Relaxed structures from a DFT study of Ar on Ru's site at the basal ⟨a⟩ edge dislocation in Ru (P63/mmc)

They can include metastable forms and reference structures, such as a clean host or a free molecule. Learned potentials proposed many of the starting structures, and made any amorphous part.

The defect in the dipole's cell (ArRu743), relaxed in PBEsol with the first 502 atoms held:
744
Lattice="41.8698 0 0 0.0729 25.5336 2.3305 0 0 9.3219" pbc="T T T"
Ru 9.901 5.577 0.554
Ru 4.471 1.298 0.74
Ru 15.733 1.311 0.733
Ru 7.262 1.406 0.698
Ru 10.095 1.443 0.69
Ru 12.938 1.419 0.696
Ru 4.173 5.471 0.749
Ru 16.022 5.474 0.738
Ru 7.103 5.578 0.681
Ru 13.245 5.621 0.669
Ru 21.319 1.009 0.784
Ru 40.768 1.008 0.784
Ru 1.676 1.15 0.764
Ru 18.534 1.159 0.763
Ru 32.416 4.92 0.789
Ru 26.981 4.971 0.786
Ru 35.134 4.976 0.785
Ru 24.264 5.072 0.781
Ru 37.849 5.077 0.781
Ru 21.541 5.201 0.775
Ru 40.57 5.202 0.775
Ru 1.43 5.335 0.768
Ru 18.815 5.339 0.767
Ru 8.628 3.496 1.405
Ru 11.547 3.532 1.365
Ru 0.19 3.17 1.537
Ru 20.036 3.173 1.536
Ru 2.963 3.311 1.514
Ru 17.249 3.324 1.504
Ru 5.788 3.47 1.456
Ru 14.428 3.473 1.461
Ru 31.063 7.032 1.546
Ru 25.691 7.139 1.548
Ru 28.376 7.061 1.546
Ru 33.751 7.065 1.547
Ru 36.436 7.144 1.549
Ru 36.339 11.405 1.531
Ru 38.963 11.541 1.546
Ru 36.548 2.911 1.566
Ru 22.799 3.031 1.552
Ru 39.3 3.033 1.553
Ru 23.013 7.254 1.551
Ru 39.115 7.257 1.551
Ru 20.35 7.39 1.56
Ru 41.782 7.389 1.557
Ru 2.553 7.53 1.575
Ru 17.712 7.539 1.58
Ru 5.15 7.698 1.622
Ru 15.136 7.723 1.636
Ru 20.576 11.691 1.563
Ru 41.578 11.687 1.561
Ru 2.316 11.837 1.58
Ru 17.971 11.848 1.583
Ru 4.92 11.984 1.602
Ru 15.368 11.998 1.605
Ru 7.533 12.089 1.621
Ru 10.146 12.115 1.636
Ru 12.755 12.094 1.623
Ru 41.43 16 1.55
Ru 2.19 16.139 1.56
Ru 18.112 16.15 1.561
Ru 4.835 16.262 1.568
Ru 7.493 16.35 1.574
Ru 15.468 16.273 1.569
Ru 10.153 16.38 1.577
Ru 12.812 16.356 1.575
Ru 7.663 7.888 1.708
Ru 12.62 7.874 1.74
Ru 10.159 7.818 1.769
Ru 11.422 5.6 2.842
Ru 8.68 5.588 2.918
Ru 8.665 1.425 3.028
Ru 11.523 1.447 3.008
Ru 14.332 1.374 3.049
Ru 5.598 5.536 3.048
Ru 39.378 0.937 3.123
Ru 0.287 1.079 3.105
Ru 19.927 1.083 3.104
Ru 3.072 1.224 3.084
Ru 17.135 1.235 3.081
Ru 5.876 1.366 3.051
Ru 28.34 4.937 3.118
Ru 33.775 4.941 3.117
Ru 25.622 5.018 3.114
Ru 36.492 5.023 3.114
Ru 22.904 5.135 3.109
Ru 39.209 5.138 3.109
Ru 0.062 5.268 3.103
Ru 20.179 5.269 3.102
Ru 2.804 5.402 3.094
Ru 17.424 5.408 3.087
Ru 14.637 5.551 3.055
Ru 28.409 9.181 3.082
Ru 31.069 9.156 3.08
Ru 33.728 9.185 3.083
Ru 25.753 9.265 3.088
Ru 36.386 9.271 3.089
Ru 23.11 9.389 3.096
Ru 39.031 9.393 3.096
Ru 20.483 9.535 3.108
Ru 41.662 9.532 3.106
Ru 2.405 9.682 3.123
Ru 17.877 9.694 3.126
Ru 38.906 13.695 3.076
Ru 20.646 13.848 3.094
Ru 41.514 13.845 3.095
Ru 2.259 13.991 3.11
Ru 18.035 14.002 3.112
Ru 4.883 14.128 3.126
Ru 15.413 14.139 3.127
Ru 7.516 14.218 3.138
Ru 12.781 14.225 3.141
Ru 10.149 14.255 3.145
Ru 41.309 18.143 3.099
Ru 2.106 18.274 3.105
Ru 18.208 18.285 3.106
Ru 4.784 18.389 3.108
Ru 15.529 18.399 3.109
Ru 7.47 18.469 3.11
Ru 10.157 18.503 3.111
Ru 12.845 18.476 3.11
Ru 41.029 22.362 3.119
Ru 1.918 22.499 3.104
Ru 18.419 22.509 3.104
Ru 4.67 22.621 3.091
Ru 15.664 22.633 3.09
Ru 7.418 22.709 3.08
Ru 10.166 22.745 3.076
Ru 12.916 22.717 3.08
Ru 4.992 9.849 3.151
Ru 15.295 9.866 3.158
Ru 7.577 9.971 3.202
Ru 10.145 9.992 3.228
Ru 12.716 9.982 3.209
Ru 10.095 3.496 3.707
Ru 12.965 3.523 3.729
Ru 4.374 3.387 3.818
Ru 15.847 3.402 3.819
Ru 7.219 3.535 3.766
Ru 6.004 24.78 3.836
Ru 14.339 24.794 3.835
Ru 8.776 24.852 3.818
Ru 11.563 24.857 3.816
Ru 37.924 2.969 3.89
Ru 21.42 3.101 3.875
Ru 40.679 3.101 3.876
Ru 1.574 3.241 3.858
Ru 18.645 3.248 3.851
Ru 29.719 7.038 3.877
Ru 32.407 7.041 3.877
Ru 27.032 7.095 3.877
Ru 35.094 7.098 3.878
Ru 24.351 7.192 3.88
Ru 37.776 7.198 3.88
Ru 21.679 7.32 3.885
Ru 40.451 7.322 3.884
Ru 1.236 7.458 3.894
Ru 19.028 7.463 3.896
Ru 3.858 7.61 3.922
Ru 16.419 7.627 3.931
Ru 37.652 11.47 3.869
Ru 21.881 11.614 3.884
Ru 40.271 11.614 3.884
Ru 1.012 11.762 3.901
Ru 19.273 11.769 3.903
Ru 3.618 11.914 3.922
Ru 16.671 11.926 3.925
Ru 6.225 12.043 3.942
Ru 14.065 12.057 3.946
Ru 40.121 15.926 3.873
Ru 0.873 16.07 3.886
Ru 19.427 16.079 3.886
Ru 3.511 16.205 3.895
Ru 16.792 16.215 3.895
Ru 6.163 16.311 3.901
Ru 14.141 16.321 3.902
Ru 8.823 16.374 3.906
Ru 11.482 16.376 3.906
Ru 0.649 20.329 3.881
Ru 3.369 20.455 3.876
Ru 16.955 20.466 3.876
Ru 6.086 20.557 3.871
Ru 8.803 20.618 3.868
Ru 11.521 20.618 3.868
Ru 14.239 20.567 3.871
Ru 39.541 24.381 3.892
Ru 0.451 24.524 3.873
Ru 19.899 24.53 3.872
Ru 3.228 24.663 3.855
Ru 17.116 24.674 3.852
Ru 6.408 7.809 3.983
Ru 13.884 7.835 4.021
Ru 8.841 12.116 3.961
Ru 11.449 12.112 3.962
Ru 8.9 7.882 4.086
Ru 11.399 7.853 4.086
Ru 10.269 5.571 5.209
Ru 13.051 5.58 5.301
Ru 21.319 1.009 5.445
Ru 40.768 1.008 5.445
Ru 1.677 1.151 5.426
Ru 18.533 1.158 5.423
Ru 4.471 1.296 5.399
Ru 15.732 1.314 5.398
Ru 7.263 1.408 5.362
Ru 10.099 1.441 5.35
Ru 12.938 1.415 5.354
Ru 32.417 4.917 5.449
Ru 26.981 4.971 5.446
Ru 35.133 4.976 5.447
Ru 24.264 5.072 5.442
Ru 37.85 5.078 5.442
Ru 21.542 5.2 5.436
Ru 40.57 5.203 5.437
Ru 1.424 5.335 5.429
Ru 18.805 5.34 5.428
Ru 4.2 5.466 5.408
Ru 16.055 5.485 5.403
Ru 6.974 5.611 5.356
Ru 27.08 9.217 5.416
Ru 29.738 9.161 5.411
Ru 32.398 9.161 5.412
Ru 35.058 9.222 5.416
Ru 24.429 9.324 5.422
Ru 37.711 9.328 5.423
Ru 21.794 9.461 5.431
Ru 40.349 9.462 5.431
Ru 1.101 9.605 5.444
Ru 19.177 9.613 5.447
Ru 40.21 13.77 5.416
Ru 0.951 13.918 5.433
Ru 19.341 13.926 5.434
Ru 3.57 14.062 5.449
Ru 0.77 18.21 5.434
Ru 3.444 18.335 5.437
Ru 16.87 18.346 5.438
Ru 6.126 18.435 5.439
Ru 14.188 18.442 5.44
Ru 8.813 18.493 5.441
Ru 11.502 18.498 5.441
Ru 0.54 22.431 5.442
Ru 3.295 22.563 5.428
Ru 17.041 22.574 5.428
Ru 6.044 22.671 5.416
Ru 8.793 22.734 5.408
Ru 11.54 22.739 5.406
Ru 14.29 22.681 5.415
Ru 3.703 9.761 5.466
Ru 16.585 9.782 5.469
Ru 6.28 9.925 5.505
Ru 14.003 9.938 5.516
Ru 16.725 14.076 5.45
Ru 6.198 14.183 5.463
Ru 8.833 14.246 5.474
Ru 14.098 14.19 5.466
Ru 11.465 14.251 5.474
Ru 8.864 9.995 5.552
Ru 11.425 9.997 5.553
Ru 8.654 3.524 6.037
Ru 5.778 3.46 6.131
Ru 11.563 3.492 6.06
Ru 14.411 3.491 6.104
Ru 10.173 24.868 6.145
Ru 36.549 2.911 6.227
Ru 22.8 3.03 6.213
Ru 39.301 3.033 6.214
Ru 0.189 3.17 6.199
Ru 20.034 3.174 6.195
Ru 2.968 3.313 6.171
Ru 17.253 3.323 6.17
Ru 31.063 7.032 6.207
Ru 25.691 7.139 6.209
Ru 28.375 7.061 6.207
Ru 33.75 7.065 6.208
Ru 36.436 7.144 6.209
Ru 23.013 7.254 6.212
Ru 39.115 7.258 6.212
Ru 20.35 7.39 6.219
Ru 41.782 7.389 6.219
Ru 2.556 7.528 6.234
Ru 17.717 7.541 6.242
Ru 36.338 11.404 6.192
Ru 38.963 11.541 6.207
Ru 20.576 11.691 6.224
Ru 41.578 11.687 6.222
Ru 2.316 11.837 6.241
Ru 17.971 11.849 6.244
Ru 41.43 15.999 6.211
Ru 2.19 16.139 6.221
Ru 18.112 16.15 6.222
Ru 4.835 16.262 6.229
Ru 7.493 16.349 6.235
Ru 15.468 16.273 6.23
Ru 10.152 16.38 6.238
Ru 12.812 16.356 6.235
Ru 41.158 20.264 6.215
Ru 2.01 20.394 6.209
Ru 18.316 20.404 6.209
Ru 4.727 20.509 6.204
Ru 15.597 20.52 6.204
Ru 7.445 20.594 6.2
Ru 10.162 20.626 6.198
Ru 12.879 20.6 6.2
Ru 40.931 24.453 6.213
Ru 1.84 24.595 6.194
Ru 18.507 24.604 6.193
Ru 4.617 24.726 6.174
Ru 15.727 24.736 6.174
Ru 7.388 24.823 6.159
Ru 12.949 24.831 6.153
Ru 5.148 7.696 6.282
Ru 15.139 7.734 6.302
Ru 4.92 11.984 6.263
Ru 15.369 11.998 6.266
Ru 7.533 12.088 6.28
Ru 10.145 12.115 6.297
Ru 12.755 12.094 6.286
Ru 10.139 7.82 6.431
Ru 7.669 7.877 6.381
Ru 12.633 7.89 6.387
Ru 8.727 5.606 7.514
Ru 11.46 5.591 7.553
Ru 3.073 1.223 7.745
Ru 17.135 1.237 7.741
Ru 5.872 1.363 7.715
Ru 8.673 1.441 7.674
Ru 11.529 1.432 7.689
Ru 14.325 1.382 7.705
Ru 5.578 5.539 7.727
Ru 14.614 5.551 7.693
Ru 28.409 9.181 7.743
Ru 31.068 9.156 7.74
Ru 33.728 9.184 7.744
Ru 25.753 9.266 7.749
Ru 38.906 13.695 7.737
Ru 7.418 22.709 7.742
Ru 10.167 22.744 7.737
Ru 12.915 22.716 7.74
Ru 39.378 0.937 7.785
Ru 0.286 1.079 7.766
Ru 19.926 1.083 7.765
Ru 28.34 4.937 7.779
Ru 33.775 4.941 7.779
Ru 25.622 5.018 7.775
Ru 36.492 5.023 7.775
Ru 22.904 5.135 7.77
Ru 39.209 5.138 7.77
Ru 0.06 5.268 7.764
Ru 20.178 5.269 7.763
Ru 2.807 5.401 7.752
Ru 17.427 5.41 7.752
Ru 36.386 9.271 7.75
Ru 23.109 9.389 7.757
Ru 39.031 9.393 7.757
Ru 20.483 9.535 7.768
Ru 41.662 9.532 7.768
Ru 2.405 9.682 7.783
Ru 17.878 9.694 7.788
Ru 4.992 9.846 7.812
Ru 15.296 9.871 7.82
Ru 20.646 13.849 7.755
Ru 41.515 13.844 7.756
Ru 2.259 13.991 7.771
Ru 18.035 14.002 7.772
Ru 4.883 14.127 7.786
Ru 15.413 14.14 7.789
Ru 7.516 14.219 7.8
Ru 12.781 14.225 7.801
Ru 10.149 14.255 7.806
Ru 41.309 18.143 7.761
Ru 2.105 18.275 7.767
Ru 18.207 18.285 7.767
Ru 4.785 18.389 7.769
Ru 15.53 18.399 7.77
Ru 7.469 18.47 7.771
Ru 10.158 18.503 7.772
Ru 12.845 18.476 7.771
Ru 41.028 22.362 7.781
Ru 1.919 22.499 7.765
Ru 18.419 22.508 7.765
Ru 4.671 22.622 7.751
Ru 15.664 22.633 7.752
Ru 7.572 9.978 7.861
Ru 10.147 9.992 7.889
Ru 12.711 9.979 7.872
Ru 7.233 3.523 8.403
Ru 10.09 3.501 8.373
Ru 12.978 3.547 8.415
Ru 21.419 3.101 8.536
Ru 40.678 3.101 8.538
Ru 1.576 3.241 8.517
Ru 18.647 3.249 8.515
Ru 4.365 3.387 8.488
Ru 15.836 3.402 8.469
Ru 29.719 7.039 8.538
Ru 32.407 7.04 8.538
Ru 27.032 7.094 8.539
Ru 35.094 7.1 8.539
Ru 24.351 7.193 8.541
Ru 37.776 7.197 8.541
Ru 21.679 7.32 8.545
Ru 40.451 7.322 8.545
Ru 37.652 11.469 8.53
Ru 21.881 11.613 8.545
Ru 40.271 11.614 8.545
Ru 40.12 15.926 8.534
Ru 0.873 16.071 8.547
Ru 19.428 16.078 8.547
Ru 0.649 20.33 8.542
Ru 3.37 20.455 8.537
Ru 16.956 20.466 8.537
Ru 6.086 20.557 8.532
Ru 8.803 20.615 8.529
Ru 11.521 20.622 8.529
Ru 14.238 20.566 8.532
Ru 0.45 24.524 8.534
Ru 19.899 24.531 8.533
Ru 3.229 24.663 8.515
Ru 17.116 24.675 8.513
Ru 6.003 24.781 8.498
Ru 8.778 24.85 8.479
Ru 14.338 24.793 8.495
Ru 11.565 24.858 8.479
Ru 37.923 2.969 8.551
Ru 1.237 7.458 8.554
Ru 19.03 7.463 8.559
Ru 3.858 7.607 8.583
Ru 16.42 7.631 8.595
Ru 1.012 11.762 8.562
Ru 19.273 11.769 8.564
Ru 3.618 11.912 8.583
Ru 16.671 11.928 8.587
Ru 6.224 12.047 8.604
Ru 8.841 12.112 8.62
Ru 11.449 12.118 8.625
Ru 14.064 12.053 8.607
Ru 3.511 16.204 8.556
Ru 16.792 16.216 8.557
Ru 6.163 16.312 8.562
Ru 14.141 16.32 8.564
Ru 8.823 16.373 8.567
Ru 11.483 16.377 8.567
Ru 39.541 24.382 8.554
Ru 6.411 7.811 8.66
Ru 13.888 7.837 8.66
Ru 8.905 7.877 8.739
Ru 11.405 7.865 8.753
Ru 27.08 9.218 10.076
Ru 29.738 9.159 10.072
Ru 32.398 9.162 10.073
Ru 35.058 9.221 10.077
Ru 24.429 9.323 10.083
Ru 37.71 9.328 10.084
Ru 21.794 9.461 10.093
Ru 40.349 9.461 10.092
Ru 1.102 9.605 10.105
Ru 19.177 9.613 10.107
Ru 3.701 9.763 10.126
Ru 16.581 9.779 10.133
Ru 40.21 13.77 10.077
Ru 0.951 13.918 10.094
Ru 19.341 13.926 10.095
Ru 3.57 14.063 10.11
Ru 16.725 14.075 10.112
Ru 6.198 14.181 10.124
Ru 8.833 14.248 10.134
Ru 11.465 14.249 10.136
Ru 14.098 14.192 10.126
Ru 0.77 18.21 10.094
Ru 3.444 18.335 10.098
Ru 16.87 18.346 10.099
Ru 6.126 18.434 10.101
Ru 14.188 18.444 10.101
Ru 8.813 18.495 10.102
Ru 11.502 18.497 10.102
Ru 0.54 22.431 10.102
Ru 3.295 22.563 10.089
Ru 17.041 22.575 10.089
Ru 6.044 22.671 10.077
Ru 8.793 22.735 10.068
Ru 11.541 22.739 10.069
Ru 14.289 22.68 10.076
Ru 6.283 9.923 10.167
Ru 14.004 9.938 10.177
Ru 8.863 10.001 10.21
Ru 11.424 9.991 10.218
Ru 4.617 24.724 10.837
Ru 15.725 24.739 10.833
Ru 7.392 24.823 10.816
Ru 12.953 24.833 10.817
Ru 10.167 24.869 10.807
Ru 41.159 20.264 10.876
Ru 2.01 20.394 10.87
Ru 18.316 20.404 10.87
Ru 4.728 20.509 10.865
Ru 15.597 20.52 10.865
Ru 7.445 20.593 10.861
Ru 10.162 20.626 10.859
Ru 12.88 20.6 10.861
Ru 40.932 24.453 10.874
Ru 1.84 24.595 10.855
Ru 18.506 24.604 10.854
Ru 29.665 0.625 0.799
Ru 26.902 0.71 0.804
Ru 32.447 0.663 0.809
Ru 35.228 0.765 0.803
Ru 24.105 0.864 0.793
Ru 38.003 0.883 0.795
Ru 29.699 4.909 0.782
Ru 28.433 11.3 1.528
Ru 31.071 11.272 1.525
Ru 33.708 11.311 1.531
Ru 25.803 11.392 1.538
Ru 23.183 11.534 1.55
Ru 28.477 15.532 1.5
Ru 31.059 15.497 1.494
Ru 33.634 15.569 1.518
Ru 25.907 15.662 1.523
Ru 36.21 15.714 1.534
Ru 23.329 15.841 1.545
Ru 38.81 15.853 1.543
Ru 28.314 2.799 1.565
Ru 31.049 2.774 1.564
Ru 33.797 2.824 1.563
Ru 25.565 2.895 1.557
Ru 20.729 16.002 1.554
Ru 28.545 17.593 3.027
Ru 31.014 17.564 3.006
Ru 33.505 17.708 3.048
Ru 26.046 17.814 3.046
Ru 31.054 0.635 3.135
Ru 28.291 0.662 3.132
Ru 33.843 0.716 3.132
Ru 25.501 0.787 3.125
Ru 36.617 0.823 3.13
Ru 22.712 0.939 3.117
Ru 31.055 4.899 3.114
Ru 28.451 13.419 3.061
Ru 31.069 13.389 3.058
Ru 25.841 13.532 3.068
Ru 33.686 13.45 3.065
Ru 36.293 13.56 3.07
Ru 23.245 13.687 3.083
Ru 36.053 17.866 3.079
Ru 23.478 17.995 3.088
Ru 38.665 18.002 3.093
Ru 20.857 18.148 3.099
Ru 35.533 22.112 3.145
Ru 23.931 22.225 3.124
Ru 38.293 22.232 3.125
Ru 21.17 22.371 3.113
Ru 26.774 22.036 3.151
Ru 32.691 21.975 3.161
Ru 29.72 21.937 3.282
Ru 29.771 15.484 3.829
Ru 32.341 15.523 3.832
Ru 27.194 15.585 3.84
Ru 26.94 2.84 3.89
Ru 29.682 2.773 3.898
Ru 32.424 2.791 3.895
Ru 35.176 2.869 3.892
Ru 24.185 2.962 3.883
Ru 27.116 11.339 3.864
Ru 29.752 11.273 3.861
Ru 32.39 11.286 3.859
Ru 35.024 11.356 3.864
Ru 24.491 11.459 3.874
Ru 34.922 15.636 3.86
Ru 24.619 15.753 3.869
Ru 37.509 15.782 3.87
Ru 22.032 15.923 3.879
Ru 34.357 19.965 3.935
Ru 25.105 20.058 3.896
Ru 37.11 20.071 3.899
Ru 22.372 20.2 3.886
Ru 39.817 20.193 3.89
Ru 19.666 20.339 3.882
Ru 28.323 24.045 3.927
Ru 31.149 24.045 3.908
Ru 33.991 24.134 3.904
Ru 25.482 24.218 3.89
Ru 36.785 24.264 3.897
Ru 22.678 24.386 3.883
Ru 27.802 19.837 4.028
Ru 31.647 19.814 4.074
Ru 29.755 17.704 5.283
Ru 29.699 4.906 5.444
Ru 29.759 13.404 5.392
Ru 32.377 13.41 5.395
Ru 27.145 13.469 5.398
Ru 34.989 13.498 5.399
Ru 24.542 13.603 5.405
Ru 37.596 13.628 5.407
Ru 21.944 13.767 5.419
Ru 32.263 17.592 5.354
Ru 27.292 17.669 5.37
Ru 34.767 17.785 5.39
Ru 24.768 17.91 5.399
Ru 37.356 17.936 5.417
Ru 22.17 18.076 5.425
Ru 39.984 18.069 5.429
Ru 19.532 18.217 5.433
Ru 19.789 22.442 5.438
Ru 29.671 0.635 5.468
Ru 26.893 0.72 5.455
Ru 32.448 0.674 5.468
Ru 35.232 0.773 5.46
Ru 24.103 0.868 5.452
Ru 38.004 0.882 5.456
Ru 28.253 21.906 5.539
Ru 31.272 21.958 5.506
Ru 25.329 22.148 5.461
Ru 34.132 22.055 5.488
Ru 36.914 22.172 5.462
Ru 22.553 22.296 5.451
Ru 39.669 22.296 5.451
Ru 28.31 2.801 6.228
Ru 31.053 2.774 6.229
Ru 33.799 2.826 6.225
Ru 25.564 2.899 6.218
Ru 28.434 11.303 6.192
Ru 31.07 11.274 6.189
Ru 33.708 11.317 6.192
Ru 25.803 11.395 6.199
Ru 23.183 11.534 6.211
Ru 28.488 15.541 6.16
Ru 31.047 15.507 6.159
Ru 33.634 15.569 6.186
Ru 25.901 15.657 6.193
Ru 36.212 15.709 6.196
Ru 23.328 15.839 6.204
Ru 38.809 15.854 6.204
Ru 20.729 16.002 6.215
Ru 26.46 19.974 6.247
Ru 35.751 20.013 6.239
Ru 23.745 20.131 6.221
Ru 38.457 20.133 6.223
Ru 21.017 20.272 6.214
Ru 26.904 24.129 6.221
Ru 32.588 24.095 6.233
Ru 35.396 24.207 6.23
Ru 24.074 24.311 6.217
Ru 38.17 24.326 6.224
Ru 21.287 24.46 6.206
Ru 32.87 19.957 6.291
Ru 29.737 24.02 6.267
Ru 30.113 19.881 6.454
Ru 30.981 17.619 7.649
Ru 28.573 17.659 7.636
Ru 28.453 13.432 7.723
Ru 31.066 13.403 7.723
Ru 33.685 13.447 7.727
Ru 25.843 13.534 7.733
Ru 36.293 13.563 7.733
Ru 23.245 13.687 7.743
Ru 33.502 17.716 7.689
Ru 26.04 17.817 7.712
Ru 36.05 17.874 7.74
Ru 23.48 17.996 7.747
Ru 31.054 0.631 7.799
Ru 28.287 0.657 7.794
Ru 33.844 0.72 7.798
Ru 25.496 0.794 7.789
Ru 36.618 0.823 7.792
Ru 22.711 0.94 7.778
Ru 31.055 4.905 7.776
Ru 38.664 18.001 7.755
Ru 20.856 18.147 7.76
Ru 32.724 22.039 7.834
Ru 26.73 22.066 7.801
Ru 35.535 22.115 7.801
Ru 23.937 22.228 7.789
Ru 38.295 22.233 7.786
Ru 21.166 22.371 7.773
Ru 29.727 21.912 7.926
Ru 24.184 2.962 8.545
Ru 27.117 11.338 8.525
Ru 29.752 11.282 8.517
Ru 32.39 11.281 8.52
Ru 35.024 11.358 8.524
Ru 24.491 11.46 8.534
Ru 29.767 15.531 8.496
Ru 32.347 15.519 8.5
Ru 27.193 15.596 8.503
Ru 34.918 15.647 8.521
Ru 24.621 15.757 8.531
Ru 37.508 15.78 8.531
Ru 22.033 15.923 8.541
Ru 27.778 19.856 8.514
Ru 22.369 20.202 8.546
Ru 39.817 20.192 8.55
Ru 19.666 20.339 8.542
Ru 22.677 24.387 8.543
Ru 26.941 2.842 8.553
Ru 29.682 2.767 8.558
Ru 32.422 2.793 8.557
Ru 35.176 2.868 8.555
Ru 31.722 19.823 8.599
Ru 34.377 19.965 8.582
Ru 25.098 20.057 8.567
Ru 37.117 20.073 8.561
Ru 31.162 24.043 8.571
Ru 28.298 24.081 8.559
Ru 25.473 24.238 8.551
Ru 34.006 24.162 8.565
Ru 36.786 24.267 8.557
Ru 29.776 17.606 9.98
Ru 32.241 17.644 10.004
Ru 27.31 17.71 10.024
Ru 29.76 13.394 10.051
Ru 32.378 13.413 10.054
Ru 27.145 13.471 10.055
Ru 34.991 13.498 10.058
Ru 24.542 13.604 10.066
Ru 37.596 13.628 10.068
Ru 21.944 13.766 10.08
Ru 34.771 17.792 10.051
Ru 24.769 17.906 10.063
Ru 37.355 17.938 10.08
Ru 22.17 18.075 10.085
Ru 39.985 18.068 10.089
Ru 19.532 18.217 10.094
Ru 28.081 22.006 10.118
Ru 31.388 21.979 10.144
Ru 34.133 22.065 10.147
Ru 25.342 22.154 10.133
Ru 36.926 22.173 10.125
Ru 22.539 22.299 10.109
Ru 39.669 22.297 10.111
Ru 19.79 22.442 10.1
Ru 33.078 19.871 10.949
Ru 26.423 19.952 10.903
Ru 35.735 20.026 10.896
Ru 23.742 20.135 10.878
Ar 29.745 20.055 10.938
Ru 38.469 20.13 10.885
Ru 21.016 20.27 10.875
Ru 29.732 23.976 10.902
Ru 32.601 24.1 10.904
Ru 26.884 24.153 10.895
Ru 35.398 24.206 10.894
Ru 24.07 24.311 10.878
Ru 38.173 24.326 10.886
Ru 21.285 24.461 10.868
